Relaxed structures from a DFT study of Sc in place of Hf at the 180° domain wall on (010) in polar orthorhombic (Pca21) Hf0.5Zr0.5O2

They can include metastable forms and reference structures, such as a clean host or a free molecule. Learned potentials proposed many of the starting structures, and made any amorphous part.

The defect with the wall at one place (Hf35O144ScZr36, charge -1), relaxed in r2SCAN+rVV10:
216
Lattice="5.0629 5.2509 0 -5.0629 5.2509 0 -0.0001 0.0004 45.5355" pbc="T T T"
O -1.259 4.115 0.023
O 3.804 4.115 0.023
O -3.839 6.322 0.015
O 1.224 6.322 0.015
Hf 0.026 2.563 1.197
Zr -2.464 5.355 1.22
Zr 2.599 5.355 1.22
Hf 0.026 7.814 1.197
O 1.753 1.963 2.237
O 1.753 7.214 2.237
O -0.774 0.819 2.275
O -0.774 6.069 2.275
O -0.837 3.473 2.797
O -3.371 4.557 2.844
O 1.692 4.557 2.844
O -0.837 8.724 2.797
Zr -2.558 2.805 3.877
Zr 2.505 2.805 3.877
Hf -0.028 5.145 3.895
Hf -0.028 10.396 3.895
O -1.267 1.473 4.899
O -3.814 6.483 4.898
O 1.249 6.483 4.898
O -1.267 6.724 4.9
O 1.25 3.865 5.249
O -1.265 4.089 5.248
O 3.798 4.09 5.248
O 1.25 9.116 5.249
Hf -0.013 2.508 6.252
Zr -2.543 5.444 6.259
Zr 2.52 5.444 6.259
Hf -0.013 7.759 6.253
O 1.793 1.982 7.245
O 1.793 7.233 7.244
O -0.729 0.77 7.271
O -0.729 6.021 7.271
O -0.73 3.397 7.926
O -0.731 8.648 7.926
O -3.272 4.607 7.953
O 1.791 4.607 7.953
Zr -2.544 2.818 8.944
Zr 2.518 2.818 8.944
Hf -0.014 5.134 8.95
Hf -0.014 10.385 8.95
O -1.264 1.464 9.948
O -3.812 6.49 9.948
O 1.251 6.49 9.948
O -1.264 6.715 9.948
O 1.246 3.859 10.3
O -1.27 4.098 10.298
O 3.792 4.098 10.298
O 1.246 9.11 10.3
Hf -0.029 2.52 11.308
Zr -2.559 5.431 11.325
Zr 2.504 5.431 11.325
Hf -0.029 7.771 11.308
O 1.694 1.934 12.352
O -0.834 6.096 12.397
O 4.229 6.096 12.397
O 1.695 7.185 12.352
O -0.777 3.444 12.924
O -0.777 8.695 12.924
O -3.314 4.589 12.961
O 1.749 4.589 12.961
Zr -2.47 2.732 13.984
Zr 2.593 2.732 13.984
Hf 0.022 5.191 14.005
Hf 0.023 10.441 14.005
O -1.256 1.494 15.172
O 1.216 3.7 15.185
O -1.299 4.196 15.221
O 3.764 4.196 15.22
O -3.809 6.401 15.201
O 1.254 6.401 15.201
O -1.255 6.745 15.172
O 1.216 8.95 15.185
Hf -0.076 2.696 16.432
Hf -0.076 7.947 16.432
Zr -2.653 5.163 16.462
Zr 2.41 5.163 16.461
O -1.793 3.307 17.445
O -1.794 8.558 17.444
O 0.735 4.433 17.487
O 0.734 9.684 17.486
O 0.847 1.763 17.975
O -1.683 5.978 18.027
O 3.38 5.977 18.028
O 0.848 7.014 17.975
Hf 0.008 0.117 19.127
Hf 0.008 5.369 19.126
Zr -2.525 7.708 19.108
Zr 2.539 7.707 19.109
O 1.234 3.785 20.1
O -1.282 4.036 20.095
O 3.78 4.035 20.096
O 1.234 9.035 20.097
O -1.257 1.396 20.448
O -3.804 6.426 20.444
O 1.258 6.426 20.446
O -1.257 6.648 20.447
Hf -0.007 2.76 21.483
Zr -2.54 5.068 21.49
Zr 2.52 5.066 21.493
Hf -0.007 8.008 21.483
O -1.826 3.271 22.435
O -1.823 8.522 22.436
O 0.695 4.507 22.465
O 0.695 9.759 22.455
O 0.73 1.866 23.128
O 0.729 7.117 23.132
O -1.79 5.908 23.157
O 3.271 5.907 23.16
Hf 0.025 0.137 24.176
Hf 0.02 5.39 24.192
Zr -2.505 7.688 24.179
Zr 2.557 7.689 24.178
O 1.266 3.818 25.122
O -1.255 4.004 25.124
O 3.817 4.004 25.118
O 1.267 9.07 25.105
O -1.226 1.372 25.518
O -3.775 6.449 25.504
O 1.288 6.456 25.522
O -1.23 6.627 25.517
Hf 0.03 2.759 26.526
Zr -2.53 5.052 26.541
Zr 2.559 5.061 26.534
Hf 0.024 8.036 26.526
O -1.802 3.261 27.471
O -4.34 4.506 27.474
O 0.702 4.524 27.483
O -1.819 8.511 27.46
O 0.749 1.895 28.181
O -1.786 5.888 28.224
O 3.211 5.9 28.221
O 0.703 7.143 28.209
Sc 0.019 0.148 29.189
Hf 0.046 5.392 29.201
Zr -2.501 7.667 29.201
Zr 2.575 7.671 29.205
O 1.297 3.839 30.158
O -1.209 3.984 30.163
O 1.323 9.051 30.203
O -1.221 9.214 30.173
O -1.237 1.369 30.591
O 1.291 6.441 30.572
O -3.756 6.484 30.601
O -1.215 6.596 30.575
Hf 0.045 2.752 31.51
Zr 2.594 5.048 31.504
Zr -2.512 5.054 31.506
Hf 0.038 8.023 31.503
O -1.789 3.272 32.526
O 0.735 4.496 32.541
O -1.793 8.517 32.526
O 0.718 9.754 32.554
O 0.703 7.135 33.237
O 0.694 1.889 33.255
O -1.824 5.882 33.266
O 3.246 5.881 33.269
Hf 0.014 0.137 34.218
Hf 0.015 5.384 34.199
Zr -2.518 7.677 34.203
Zr 2.547 7.678 34.197
O 1.28 3.815 35.221
O -1.234 3.996 35.219
O 3.826 3.996 35.222
O 1.281 9.065 35.221
O -1.26 1.376 35.613
O -3.805 6.435 35.616
O 1.256 6.432 35.606
O -1.258 6.627 35.609
Hf 0.017 2.757 36.554
Zr -2.513 5.056 36.56
Zr 2.545 5.059 36.559
Hf 0.017 8.005 36.553
O -1.797 3.276 37.576
O 0.723 4.486 37.603
O -1.798 8.527 37.575
O 0.724 9.736 37.602
O 0.693 1.874 38.272
O -1.826 5.892 38.296
O 3.236 5.891 38.297
O 0.696 7.123 38.27
Zr -2.543 7.687 39.246
Zr 2.52 7.687 39.247
Hf -0.01 0.127 39.254
Hf -0.009 5.378 39.255
O 1.254 3.796 40.287
O -1.261 4.017 40.285
O 3.802 4.017 40.285
O 1.254 9.046 40.287
O -1.282 1.404 40.637
O -3.829 6.405 40.634
O 1.234 6.406 40.634
O -1.282 6.655 40.637
Hf 0.006 2.738 41.611
Zr -2.526 5.077 41.63
Zr 2.537 5.077 41.63
Hf 0.006 7.989 41.611
O -1.69 3.342 42.701
O -1.69 8.594 42.702
O -4.223 4.388 42.754
O 0.84 4.388 42.754
O 0.736 1.805 43.248
O 0.736 7.056 43.248
O -1.792 5.926 43.29
O 3.271 5.926 43.29
Zr 2.414 2.533 44.279
Hf -0.071 5.318 44.307
Hf 4.991 5.318 44.307
Zr 2.414 7.784 44.278
O -1.291 1.567 45.513
O 1.25 3.773 45.527
O -1.291 6.818 45.512
O 1.25 9.024 45.527

The defect with the wall at one place (Hf35O144ScZr36, charge -1), relaxed in r2SCAN+rVV10:
216
Lattice="5.0629 5.2509 0 -5.0629 5.2509 0 -0.0001 0.0004 45.5355" pbc="T T T"
O -1.301 4.099 0.002
O 3.762 4.099 0.001
O -3.811 6.304 0.02
O 1.252 6.304 0.021
Hf 0.029 2.554 1.231
Hf 0.029 7.805 1.231
Zr -2.457 5.337 1.262
Zr 2.607 5.337 1.262
O 1.746 1.943 2.244
O 1.746 7.193 2.244
O -0.781 0.817 2.286
O -0.782 6.069 2.287
O -0.896 3.488 2.774
O -3.428 4.523 2.827
O 1.634 4.522 2.826
O -0.895 8.739 2.774
Zr -2.586 2.793 3.908
Zr 2.478 2.792 3.908
Hf -0.055 5.132 3.926
Hf -0.055 10.384 3.927
O -1.281 1.466 4.897
O -3.826 6.465 4.896
O 1.236 6.464 4.895
O -1.281 6.715 4.9
O 1.21 3.853 5.246
O -1.305 4.075 5.245
O 3.757 4.074 5.244
O 1.21 9.104 5.248
Hf -0.04 2.493 6.284
Zr -2.567 5.434 6.293
Zr 2.494 5.433 6.29
Hf -0.039 7.74 6.284
O 1.777 1.978 7.236
O 1.78 7.23 7.234
O -0.741 5.993 7.265
O 4.322 5.993 7.255
O -0.776 3.384 7.933
O -0.776 8.634 7.928
O -3.317 4.593 7.96
O 1.744 4.592 7.957
Zr -2.603 2.812 8.978
Zr 2.46 2.813 8.979
Hf -0.066 5.111 8.992
Hf -0.072 10.363 8.977
O 1.2 1.246 9.918
O -1.312 1.431 9.905
O 1.21 6.496 9.923
O -1.312 6.682 9.922
O 1.185 3.874 10.317
O -1.334 4.045 10.323
O 3.729 4.052 10.304
O 1.18 9.128 10.318
Hf -0.07 2.465 11.327
Zr -2.605 5.44 11.333
Zr 2.484 5.449 11.341
Hf -0.076 7.741 11.327
O 1.772 1.989 12.261
O -0.748 5.976 12.282
O 4.293 5.995 12.274
O 1.756 7.239 12.272
O -0.75 3.357 13.01
O -3.257 4.601 13.02
O 1.739 4.612 13.024
O -0.795 8.605 12.981
Zr -2.621 2.829 14.005
Zr 2.455 2.834 14.001
Hf -0.092 5.109 14.001
Sc -0.064 10.353 13.99
O 1.176 1.287 14.973
O -1.368 1.449 15.004
O 1.164 6.516 14.963
O -1.342 6.662 14.958
O 1.17 3.904 15.375
O 3.711 4.017 15.401
O -1.336 4.059 15.373
O 1.192 9.131 15.391
Hf -0.084 2.478 16.303
Zr 2.466 5.447 16.306
Zr -2.639 5.452 16.305
Hf -0.09 7.749 16.31
O 1.748 1.984 17.326
O -0.781 6.005 17.342
O 1.743 7.229 17.327
O 4.299 5.998 17.354
O -0.749 3.365 18.038
O -3.292 4.62 18.069
O 1.778 4.619 18.066
O -0.74 8.612 18.055
Zr -2.593 2.822 18.998
Zr 2.471 2.823 19.004
Hf -0.061 5.116 18.999
Hf -0.06 10.364 19.019
O 1.19 1.254 20.022
O -1.327 1.436 20.022
O 1.188 6.505 20.02
O -1.327 6.686 20.022
O 1.212 3.874 20.41
O -1.302 4.069 20.406
O 3.758 4.066 20.416
O 1.213 9.125 20.414
Hf -0.064 2.495 21.354
Zr -2.591 5.442 21.36
Zr 2.467 5.444 21.36
Hf -0.063 7.743 21.355
O 1.751 1.974 22.376
O -0.769 6.015 22.404
O 4.293 6.015 22.403
O 1.751 7.225 22.376
O -0.742 3.377 23.07
O -3.283 4.61 23.098
O 1.779 4.609 23.097
O -0.74 8.627 23.073
Zr -2.567 2.814 24.048
Zr 2.497 2.814 24.047
Hf -0.037 5.123 24.056
Hf -0.037 10.374 24.054
O -1.301 1.455 25.088
O -3.849 6.484 25.086
O 1.214 6.484 25.086
O -1.301 6.706 25.088
O 1.235 3.846 25.437
O -1.281 4.095 25.435
O 3.782 4.096 25.435
O 1.235 9.097 25.438
Hf -0.053 2.512 26.412
Zr -2.584 5.424 26.431
Zr 2.48 5.424 26.431
Hf -0.053 7.763 26.412
O 1.642 1.907 27.503
O 1.642 7.159 27.502
O -0.888 6.113 27.555
O 4.175 6.113 27.555
O -0.784 3.446 28.049
O -0.784 8.697 28.049
O -3.319 4.576 28.09
O 1.744 4.575 28.09
Zr -2.461 2.717 29.079
Zr 2.602 2.717 29.079
Hf 0.024 5.183 29.108
Hf 0.024 10.434 29.108
O -1.296 1.477 30.327
O 1.244 3.683 30.313
O -1.297 6.728 30.328
O 1.243 8.934 30.313
O -1.271 4.179 30.351
O 3.791 4.179 30.351
O -3.851 6.386 30.359
O 1.212 6.386 30.359
Hf -0.073 2.687 31.533
Hf -0.073 7.938 31.533
Zr -2.646 5.146 31.556
Zr 2.417 5.146 31.556
O -1.801 3.287 32.573
O 0.726 4.431 32.611
O -1.801 8.538 32.573
O 0.726 9.682 32.611
O 0.79 1.777 33.133
O 0.79 7.028 33.133
O -1.739 5.943 33.18
O 3.324 5.944 33.18
Hf -0.019 0.105 34.231
Hf -0.019 5.356 34.231
Zr -2.552 7.695 34.213
Zr 2.51 7.696 34.213
O 1.22 3.777 35.235
O -1.296 4.018 35.233
O 3.767 4.018 35.233
O 1.22 9.028 35.235
O -1.297 1.385 35.585
O -3.845 6.412 35.584
O 1.218 6.412 35.584
O -1.297 6.636 35.585
Hf -0.034 2.742 36.588
Zr -2.567 5.057 36.595
Zr 2.496 5.057 36.595
Hf -0.034 7.993 36.588
O -1.84 3.268 37.58
O 0.681 4.48 37.607
O -1.84 8.519 37.58
O 0.681 9.731 37.607
O 0.683 1.853 38.262
O -1.838 5.894 38.288
O 3.225 5.894 38.288
O 0.683 7.104 38.262
Hf -0.033 0.116 39.286
Hf -0.033 5.367 39.286
Zr -2.566 7.682 39.279
Zr 2.497 7.682 39.279
O 1.216 3.785 40.284
O -1.299 4.01 40.283
O 3.764 4.01 40.283
O 1.216 9.036 40.284
O -1.293 1.391 40.635
O -3.84 6.403 40.633
O 1.223 6.403 40.633
O -1.293 6.642 40.635
Hf -0.018 2.729 41.643
Hf -0.018 7.98 41.643
Zr -2.552 5.069 41.661
Zr 2.511 5.069 41.661
O -1.742 3.314 42.687
O 0.786 4.404 42.733
O -1.742 8.565 42.687
O 0.786 9.655 42.733
O 0.73 1.805 43.259
O -1.796 5.911 43.296
O 3.266 5.911 43.296
O 0.73 7.056 43.259
Zr 2.422 2.517 44.319
Hf -0.069 5.31 44.341
Hf 4.993 5.31 44.341
Zr 2.422 7.768 44.319
O -1.263 1.55 45.52
O 1.207 3.756 45.506
O -1.263 6.801 45.52
O 1.208 9.007 45.507

The defect with the wall at one place (Hf35O144ScZr36, charge -1), relaxed in r2SCAN+rVV10:
216
Lattice="5.0629 5.2509 0 -5.0629 5.2509 0 -0.0001 0.0004 45.5355" pbc="T T T"
O -1.265 4.114 0.012
O 3.798 4.114 0.012
O -3.818 6.322 0.015
O 1.245 6.322 0.015
Hf 0.038 2.567 1.206
Zr -2.45 5.356 1.232
Zr 2.613 5.356 1.232
Hf 0.038 7.818 1.206
O 1.762 1.965 2.237
O 1.762 7.215 2.236
O -0.766 0.826 2.277
O -0.766 6.077 2.277
O -0.845 3.487 2.785
O -3.379 4.553 2.834
O 1.684 4.553 2.835
O -0.845 8.738 2.785
Zr -2.554 2.808 3.885
Zr 2.509 2.808 3.885
Hf -0.024 5.149 3.904
Hf -0.024 10.4 3.904
O -1.257 1.48 4.897
O -3.804 6.484 4.895
O 1.259 6.484 4.895
O -1.257 6.73 4.897
O 1.25 3.868 5.244
O -1.265 4.093 5.243
O 3.798 4.094 5.243
O 1.25 9.119 5.244
Hf -0.008 2.512 6.261
Zr -2.537 5.448 6.269
Zr 2.526 5.448 6.269
Hf -0.008 7.762 6.261
O 1.799 1.987 7.242
O 1.799 7.238 7.242
O -0.723 0.772 7.268
O -0.723 6.023 7.268
O -0.732 3.404 7.921
O -3.274 4.608 7.948
O 1.789 4.608 7.948
O -0.733 8.655 7.921
Zr -2.543 2.821 8.953
Zr 2.52 2.821 8.953
Hf -0.013 5.138 8.959
Hf -0.013 10.389 8.959
O -1.257 1.469 9.944
O -3.805 6.493 9.944
O 1.258 6.493 9.944
O -1.256 6.72 9.944
O 1.243 3.864 10.296
O -1.274 4.1 10.294
O 3.789 4.1 10.294
O 1.243 9.114 10.296
Hf -0.026 2.523 11.317
Zr -2.556 5.435 11.335
Zr 2.507 5.435 11.335
Hf -0.027 7.775 11.317
O 1.706 1.944 12.345
O 1.704 7.193 12.347
O -0.823 6.092 12.389
O 4.24 6.093 12.389
O -0.78 3.447 12.923
O -0.782 8.698 12.923
O -3.318 4.591 12.958
O 1.745 4.592 12.96
Zr -2.474 2.737 13.995
Zr 2.587 2.737 13.996
Hf 0.018 5.194 14.014
Hf 0.017 10.443 14.015
O -1.238 1.503 15.159
O 1.202 3.702 15.187
O -1.313 4.205 15.22
O 3.748 4.204 15.221
O -3.791 6.401 15.186
O 1.27 6.4 15.193
O -1.238 6.754 15.159
O 1.202 8.951 15.182
Hf -0.08 2.696 16.444
Hf -0.077 7.944 16.444
Zr -2.659 5.17 16.475
Zr 2.4 5.165 16.479
O -1.791 3.314 17.445
O -1.787 8.565 17.447
O 0.737 4.425 17.497
O 0.737 9.677 17.484
O 0.879 1.747 17.955
O -1.653 5.989 18.014
O 3.408 5.989 18.015
O 0.876 6.999 17.964
Hf 0.021 0.116 19.128
Hf 0.016 5.37 19.145
Zr -2.51 7.705 19.117
Zr 2.554 7.706 19.116
O 1.246 3.783 20.097
O -1.278 4.034 20.096
O 3.795 4.034 20.09
O 1.245 9.035 20.079
O -1.239 1.391 20.449
O -3.789 6.427 20.432
O -1.243 6.647 20.447
O 1.274 6.434 20.453
Hf 0.012 2.75 21.491
Zr -2.551 5.057 21.506
Zr 2.54 5.065 21.496
Hf 0.006 8.027 21.491
O -1.804 3.266 22.439
O 0.699 4.515 22.45
O -1.822 8.516 22.428
O 0.72 9.748 22.441
O 0.76 1.882 23.127
O -1.777 5.895 23.173
O 3.224 5.907 23.169
O 0.714 7.132 23.158
Sc 0.015 0.143 24.151
Hf 0.042 5.388 24.162
Zr -2.504 7.667 24.162
Zr 2.572 7.671 24.165
O 1.292 3.835 25.119
O -1.215 3.985 25.124
O -1.227 9.215 25.134
O 1.317 9.048 25.164
O -1.241 1.369 25.549
O 1.287 6.438 25.53
O -1.219 6.596 25.532
O -3.761 6.482 25.557
Hf 0.04 2.75 26.472
Zr 2.589 5.048 26.467
Zr -2.517 5.053 26.468
Hf 0.034 8.021 26.465
O -1.794 3.269 27.486
O 0.73 4.496 27.502
O -1.798 8.514 27.486
O 0.713 9.754 27.513
O 0.693 1.887 28.215
O -1.826 5.88 28.226
O 3.244 5.879 28.23
O 0.701 7.134 28.198
Hf 0.014 0.136 29.18
Hf 0.015 5.384 29.161
Zr -2.517 7.676 29.166
Zr 2.547 7.677 29.16
O 1.28 3.816 30.179
O -1.236 3.993 30.177
O 3.825 3.992 30.179
O 1.28 9.066 30.179
O -1.258 1.371 30.575
O -3.803 6.437 30.577
O 1.257 6.434 30.567
O -1.257 6.622 30.571
Hf 0.016 2.759 31.515
Zr -2.514 5.054 31.52
Zr 2.544 5.056 31.52
Hf 0.016 8.007 31.514
O -1.812 3.267 32.525
O -1.812 8.518 32.524
O 0.708 4.495 32.552
O 0.708 9.745 32.551
O 0.69 1.88 33.238
O 0.693 7.129 33.236
O -1.829 5.885 33.263
O 3.233 5.884 33.264
Hf 0.002 0.133 34.218
Hf 0.002 5.385 34.219
Zr -2.531 7.68 34.209
Zr 2.533 7.679 34.21
O 1.264 3.813 35.22
O -1.253 3.997 35.218
O 3.81 3.997 35.218
O 1.263 9.063 35.22
O -1.268 1.376 35.608
O -3.815 6.434 35.606
O 1.248 6.435 35.607
O -1.268 6.627 35.608
Hf 0.004 2.756 36.564
Zr -2.528 5.058 36.57
Zr 2.535 5.058 36.57
Hf 0.004 8.008 36.564
O -1.812 3.274 37.572
O 0.708 4.49 37.598
O -1.812 8.525 37.572
O 0.708 9.741 37.598
O 0.69 1.873 38.269
O -1.831 5.893 38.294
O 3.232 5.893 38.295
O 0.69 7.124 38.268
Hf -0.013 0.128 39.264
Hf -0.013 5.379 39.264
Zr -2.546 7.688 39.257
Zr 2.517 7.688 39.257
O 1.246 3.797 40.282
O -1.268 4.016 40.28
O 3.794 4.017 40.28
O 1.247 9.048 40.282
O -1.279 1.402 40.634
O -3.826 6.41 40.632
O 1.237 6.41 40.632
O -1.279 6.653 40.634
Hf 0.004 2.74 41.62
Zr -2.529 5.078 41.638
Zr 2.534 5.078 41.638
Hf 0.004 7.991 41.62
O -1.706 3.334 42.69
O -4.239 4.402 42.74
O 0.823 4.402 42.74
O -1.706 8.585 42.69
O 0.741 1.813 43.251
O -1.787 5.922 43.291
O 3.276 5.922 43.291
O 0.741 7.064 43.251
Hf -0.061 0.071 44.318
Zr 2.426 2.532 44.291
Hf -0.061 5.322 44.318
Zr 2.427 7.783 44.291
O -1.27 1.566 45.512
O 1.244 3.775 45.514
O -1.27 6.817 45.512
O 1.244 9.026 45.514

The defect with the wall at one place (Hf35O144ScZr36, charge -1), relaxed in r2SCAN+rVV10:
216
Lattice="5.0629 5.2509 0 -5.0629 5.2509 0 -0.0001 0.0004 45.5355" pbc="T T T"
O -1.255 4.111 0.013
O 3.808 4.111 0.014
O -3.809 6.321 0.015
O 1.254 6.321 0.015
Hf 0.048 2.567 1.206
Zr -2.438 5.357 1.232
Zr 2.625 5.358 1.232
Hf 0.047 7.818 1.206
O 1.778 1.97 2.232
O 1.777 7.221 2.232
O -0.751 0.826 2.273
O -0.751 6.077 2.273
O -0.83 3.487 2.786
O -3.365 4.558 2.835
O 1.698 4.558 2.835
O -0.83 8.738 2.787
Zr -2.543 2.813 3.884
Zr 2.52 2.813 3.884
Hf -0.012 5.152 3.904
Hf -0.012 10.403 3.904
O -1.245 1.482 4.892
O -3.792 6.491 4.889
O 1.271 6.491 4.889
O -1.245 6.733 4.892
O 1.262 3.876 5.244
O -1.253 4.095 5.243
O 3.809 4.095 5.243
O 1.262 9.127 5.244
Hf 0.006 2.515 6.259
Zr -2.523 5.456 6.265
Zr 2.54 5.456 6.265
Hf 0.006 7.766 6.259
O 1.825 2.001 7.23
O 1.825 7.252 7.229
O -0.697 0.77 7.256
O -0.696 6.021 7.256
O -0.711 3.405 7.925
O -0.711 8.656 7.925
O -3.254 4.62 7.951
O 1.809 4.62 7.951
Zr -2.536 2.836 8.952
Zr 2.527 2.836 8.952
Hf -0.005 5.14 8.959
Hf -0.005 10.391 8.959
O -1.249 1.463 9.919
O -3.796 6.518 9.918
O 1.267 6.518 9.918
O -1.249 6.714 9.919
O 1.253 3.896 10.304
O -1.264 4.086 10.302
O 3.799 4.086 10.302
O 1.253 9.147 10.304
Hf -0.003 2.515 11.306
Zr -2.533 5.466 11.314
Zr 2.53 5.466 11.313
Hf -0.003 7.766 11.305
O -0.704 0.776 12.297
O 1.819 2.006 12.269
O -0.702 6.026 12.296
O 1.818 7.257 12.27
O -0.71 3.409 12.967
O -3.253 4.625 12.993
O 1.809 4.625 12.993
O -0.711 8.66 12.965
Zr -2.533 2.834 14.001
Zr 2.529 2.837 14.001
Hf -0.002 5.149 14.006
Hf -0.004 10.4 14.007
O -1.244 1.482 14.978
O -3.793 6.51 14.976
O 1.272 6.507 14.98
O -1.243 6.731 14.975
O 1.248 3.881 15.336
O -1.268 4.11 15.333
O 3.793 4.112 15.329
O 1.248 9.13 15.332
Hf -0.019 2.539 16.363
Zr 2.515 5.447 16.387
Zr -2.545 5.452 16.378
Hf -0.016 7.785 16.362
O -0.809 0.857 17.422
O 1.72 1.963 17.374
O -0.806 6.1 17.42
O 1.72 7.215 17.383
O -0.783 8.719 17.948
O -0.774 3.463 17.967
O -3.312 4.606 17.989
O 1.748 4.616 18.005
Zr 2.591 2.749 19.038
Zr -2.461 2.753 19.043
Hf 0.025 10.452 19.05
Hf 0.009 5.213 19.078
O -1.224 1.509 20.194
O 1.197 3.709 20.219
O -3.774 6.405 20.212
O -1.211 6.779 20.164
O 1.198 8.959 20.209
O -1.328 4.222 20.273
O 3.759 4.21 20.256
O 1.283 6.408 20.255
Hf -0.065 2.693 21.486
Zr 2.425 5.163 21.519
Hf -0.067 7.952 21.487
Zr -2.713 5.162 21.553
O -1.769 3.317 22.502
O 0.755 4.414 22.536
O -1.792 8.55 22.474
O 0.747 9.639 22.533
O 0.92 1.726 22.959
O 0.855 7 23.031
O -1.643 5.973 23.068
O 3.38 5.995 23.059
Sc 0 0.118 24.149
Zr -2.514 7.678 24.132
Zr 2.557 7.681 24.139
Hf 0.026 5.357 24.157
O 1.265 3.788 25.135
O -1.243 4.004 25.144
O 3.811 3.982 25.147
O 1.293 9.01 25.182
O -1.275 1.376 25.526
O 1.255 6.408 25.503
O -3.797 6.453 25.522
O -1.252 6.608 25.503
Hf 0.011 2.731 26.477
Zr 2.559 5.042 26.472
Zr -2.55 5.051 26.47
Hf 0.005 8.003 26.468
O -1.806 3.265 27.496
O 0.718 4.479 27.509
O -1.811 8.509 27.494
O 0.7 9.738 27.521
O 0.691 1.867 28.205
O -1.83 5.877 28.216
O 3.239 5.875 28.222
O 0.696 7.116 28.189
Hf -0.002 0.123 29.182
Hf -0.001 5.371 29.161
Zr -2.532 7.667 29.167
Zr 2.531 7.669 29.159
O 1.264 3.802 30.181
O -1.251 3.986 30.18
O 3.81 3.985 30.182
O 1.265 9.053 30.181
O -1.273 1.364 30.573
O -3.818 6.425 30.576
O 1.241 6.422 30.566
O -1.272 6.614 30.569
Hf 0.002 2.748 31.517
Zr -2.528 5.045 31.523
Zr 2.529 5.047 31.522
Hf 0.002 7.995 31.517
O -1.822 3.258 32.527
O -1.823 8.508 32.526
O 0.697 4.484 32.553
O 0.698 9.734 32.553
O 0.682 1.87 33.238
O 0.685 7.119 33.236
O -1.837 5.875 33.263
O 3.225 5.875 33.264
Hf -0.005 0.124 34.219
Hf -0.005 5.375 34.221
Zr -2.538 7.67 34.211
Zr 2.526 7.669 34.212
O 1.258 3.804 35.221
O -1.259 3.988 35.219
O 3.804 3.988 35.219
O 1.258 9.054 35.221
O -1.273 1.367 35.609
O -3.82 6.425 35.607
O 1.243 6.425 35.607
O -1.273 6.618 35.608
Hf 0 2.747 36.565
Zr -2.533 5.05 36.572
Zr 2.531 5.049 36.572
Hf 0 7.999 36.565
O -1.815 3.266 37.572
O 0.705 4.481 37.598
O -1.815 8.517 37.572
O 0.705 9.732 37.599
O 0.69 1.865 38.269
O -1.831 5.885 38.294
O 3.231 5.884 38.295
O 0.69 7.116 38.269
Hf -0.012 0.12 39.265
Hf -0.012 5.371 39.265
Zr -2.545 7.68 39.259
Zr 2.518 7.68 39.258
O 1.249 3.791 40.281
O -1.266 4.009 40.28
O 3.796 4.009 40.28
O 1.249 9.042 40.281
O -1.277 1.395 40.634
O -3.824 6.403 40.632
O 1.239 6.403 40.632
O -1.277 6.646 40.634
Hf 0.008 2.733 41.619
Zr -2.525 5.072 41.64
Zr 2.538 5.072 41.64
Hf 0.008 7.984 41.619
O -1.702 3.328 42.689
O -4.237 4.397 42.738
O 0.826 4.397 42.738
O -1.702 8.579 42.689
O 0.748 1.807 43.25
O 0.748 7.058 43.25
O -1.781 5.915 43.291
O 3.282 5.915 43.291
Hf -0.052 0.067 44.318
Zr 2.433 2.528 44.292
Hf -0.052 5.318 44.318
Zr 2.433 7.779 44.292
O -1.259 1.565 45.509
O 1.252 3.774 45.511
O -1.259 6.816 45.509
O 1.252 9.025 45.511
